Relaxed surfaces of ZnAs2Ge5 (P-4m2)

Miller indices refer to the conventional cell with roughly a = 4.0 Å, c = 11.3 Å. A slab's termination, or an adsorbate's site, needn't be the most stable one. Unless it was free, the lattice is the bulk crystal's, which may come from another functional.

A (001) slab (2 As, 5 Ge and 1 Zn atoms), relaxed in r2SCAN with the first 4 atoms held:
8
Lattice="4.0061 0 0 0 4.0061 0 0 0 23.9007" pbc="T T F"
Ge 2.003 2.003 9.804
Ge 2.003 0 11.217
Ge 0 0 12.638
Ge 0 2.003 14.059
Zn 0 0 7.042
As 0 2.003 8.296
Ge 2.003 2.003 15.518
As 2.003 0 16.957

A (102) slab (8 As, 20 Ge and 4 Zn atoms), relaxed in r2SCAN with the first 8 atoms held:
32
Lattice="4.0061 0 0 0 13.8819 0 0 0 27.0736" pbc="T T F"
Ge 0 2.317 12.719
Ge 2.003 5.787 12.719
Zn 0 9.258 12.719
Ge 2.003 12.728 12.719
Ge 0 0 13.534
Ge 2.003 3.477 13.539
As 2.003 10.381 13.513
As 0 6.978 13.561
Ge 0 3.463 7.048
As 2.003 1.856 7.064
Ge 2.003 8.036 9.233
Ge 2.003 1.258 9.445
Ge 0 4.546 9.355
Zn 0 11.49 9.938
Ge 2.003 5.715 10.175
As 0 9.117 10.229
As 2.003 12.758 10.215
Ge 0 2.315 10.336
Ge 2.003 10.501 15.912
Ge 0 0.017 15.982
Ge 2.003 3.44 16.015
Zn 0 7.187 16.102
Ge 0 11.6 16.78
Ge 2.003 1.102 16.884
As 0 4.706 16.884
As 2.003 8.307 16.932
Zn 0 3.361 18.832
Ge 0 10.986 19.135
Ge 2.003 0.605 19.327
Ge 2.003 9.18 19.339
Ge 2.003 12.138 20.346
As 0 1.694 20.448
